Relaxed structures: CdSe/Zn0.625Mg0.375Se0.375Te0.625 on Zn0.125Cd0.875Se(001)

Each layer is strained to the substrate's lattice, and an alloy is one quasirandom cell.

Bulk Zn0.625Mg0.375Se0.375Te0.625, strained in its (001) plane (6 Mg, 6 Se, 10 Te and 10 Zn atoms), relaxed in r2SCAN+rVV10:
32
Lattice="8.5659 0 0 0 8.5659 0 0 0 12.0671" pbc="T T T"
Mg 4.282 4.217 0.638
Mg 4.158 0.113 0.793
Mg 0 4.289 0.752
Zn 0.122 8.544 0.856
Te 6.506 0.028 2.325
Se 2.078 0.036 2.351
Te 6.406 4.244 2.426
Te 2.161 4.258 2.417
Zn 2.123 6.554 3.742
Zn 6.456 6.455 3.832
Zn 2.029 2.024 3.87
Zn 6.547 2.097 3.968
Te 4.256 2.046 5.317
Te 0.037 6.447 5.337
Te 4.26 6.528 5.253
Se 0.039 2.108 5.383
Zn 0.016 0.067 6.825
Zn 0.09 4.202 6.76
Mg 4.148 4.322 6.846
Zn 4.268 8.538 6.903
Se 2.129 8.536 8.194
Se 6.435 8.521 8.169
Se 2.043 4.327 8.288
Te 6.506 4.299 8.285
Zn 2.093 6.474 9.576
Mg 2.224 2.116 9.651
Zn 6.47 6.553 9.661
Mg 6.338 1.95 9.773
Te 4.255 6.494 11.115
Se 4.244 2.11 11.241
Te 0.032 6.53 11.217
Te 0.042 2.027 11.31

A superlattice of the two layers (24 Cd, 9 Mg, 32 Se, 16 Te and 15 Zn atoms), relaxed in r2SCAN:
96
Lattice="8.5659 0 0 0 8.5659 0 0 0 36.6791" pbc="T T T"
Cd 0.025 4.187 0.72
Cd 0.001 0.076 0.766
Cd 4.263 4.257 0.81
Cd 4.284 0.01 0.903
Se 6.454 4.259 2.31
Se 2.103 0.015 2.382
Se 6.466 0.017 2.379
Se 2.115 4.257 2.353
Cd 2.139 2.146 3.938
Cd 6.436 2.161 3.921
Cd 2.12 6.411 3.892
Cd 6.455 6.399 3.874
Se 4.292 6.424 5.412
Se 0 2.148 5.486
Se 4.293 2.146 5.463
Se 0 6.423 5.468
Cd 0.008 4.291 7.023
Cd 4.289 4.302 6.99
Cd 0.007 8.564 7.018
Cd 4.29 8.553 6.987
Se 2.158 0.005 8.56
Se 6.422 0.009 8.557
Se 2.159 4.293 8.554
Se 6.422 4.298 8.552
Cd 2.157 2.155 10.105
Cd 6.428 2.158 10.097
Cd 2.159 6.428 10.108
Cd 6.43 6.435 10.103
Se 0.005 2.163 11.646
Se 0.008 6.419 11.643
Se 4.297 2.17 11.66
Se 4.298 6.413 11.66
Cd 0.007 0.004 13.167
Cd 4.295 0.008 13.169
Cd 4.312 4.292 13.241
Cd 8.557 4.294 13.213
Se 2.151 -0.001 14.703
Se 6.434 8.565 14.715
Se 2.141 4.301 14.755
Se 6.447 4.302 14.813
Cd 2.134 2.129 16.252
Cd 6.455 2.103 16.298
Cd 2.148 6.455 16.284
Cd 6.44 6.482 16.331
Se 4.275 2.118 17.805
Se 0.032 2.052 17.852
Se 0.032 6.532 17.877
Se 4.274 6.458 17.867
Mg 0.009 4.283 19.129
Mg 4.282 4.261 19.186
Zn 0.079 0.017 19.278
Mg 4.161 0.032 19.287
Se 2.046 0.041 20.77
Te 6.505 0.032 20.786
Te 6.457 4.242 20.861
Te 2.116 4.252 20.857
Zn 2.086 6.555 22.157
Zn 2.024 2.022 22.297
Zn 6.473 6.442 22.271
Zn 6.552 2.108 22.403
Te 4.252 2.058 23.734
Te 4.247 6.518 23.653
Se 0.041 2.106 23.818
Te 0.035 6.448 23.787
Zn 0.088 4.197 25.189
Zn 0.015 0.072 25.259
Mg 4.14 4.326 25.269
Zn 4.264 8.535 25.294
Se 2.136 8.536 26.607
Se 6.423 8.535 26.581
Se 2.043 4.323 26.708
Te 6.497 4.296 26.698
Zn 2.095 6.474 27.989
Mg 2.209 2.114 28.052
Zn 6.46 6.56 28.052
Mg 6.332 1.959 28.189
Te 4.254 6.472 29.513
Se 4.228 2.084 29.629
Te 0.023 6.542 29.607
Te 0.036 2.029 29.723
Mg 4.276 4.182 31.076
Mg 4.123 0.089 31.234
Mg 8.559 4.311 31.199
Zn 0.106 8.538 31.331
Se 2.079 0.013 32.82
Te 6.392 4.245 32.844
Te 2.163 4.262 32.843
Te 6.462 8.56 32.765
Zn 2.146 6.523 34.214
Zn 2.035 2.037 34.295
Zn 6.411 6.428 34.293
Zn 6.532 2.089 34.358
Se 0.018 2.108 35.734
Te 4.267 2.088 35.743
Te 0.017 6.436 35.751
Te 4.259 6.457 35.777
